Relaxed crystal structures

Li2SnO3 (C2/m), relaxed in HSE06:
{"group": "C2/m", "cell": {"a": 5.296, "b": 9.139, "c": 5.228, "beta": 109.98}, "sites": [["Sn", "4g", 0, 0.1673, 0], ["Li", "2b", 0, 0.5, 0], ["Li", "2c", 0, 0, 0.5], ["Li", "4h", 0, 0.6573, 0.5], ["O", "4i", 0.2262, 0, 0.2373], ["O", "8j", 0.2546, 0.3247, 0.2325]]}

Li2SnO3 (C2/c), relaxed in HSE06:
{"group": "C2/c", "cell": {"a": 5.365, "b": 8.867, "c": 5.311, "beta": 112.87}, "sites": [["Sn", "4e", 0, 0.0897, 0.25], ["Li", "4e", 0, 0.4218, 0.25], ["Li", "4e", 0, 0.741, 0.25], ["O", "4d", 0.25, 0.25, 0.5], ["O", "8f", 0.2718, 0.5767, 0.4825]]}

Li2Mg2O3 (P-3m1), relaxed in HSE06:
{"group": "P-3m1", "cell": {"a": 2.988, "c": 7.902}, "sites": [["Li", "2d", "1/3", "2/3", 0.5757], ["Mg", "2d", "1/3", "2/3", 0.8472], ["O", "1a", 0, 0, 0], ["O", "2d", "1/3", "2/3", 0.3179]]}

Li2Mg2O3 (R-3m), relaxed in HSE06:
{"group": "R-3m", "cell": {"a": 3.037, "c": 22.694}, "sites": [["O", "3a", 0, 0, 0], ["O", "6c", 0, 0, 0.227], ["Li", "6c", 0, 0, 0.1368], ["Mg", "6c", 0, 0, 0.3864]]}
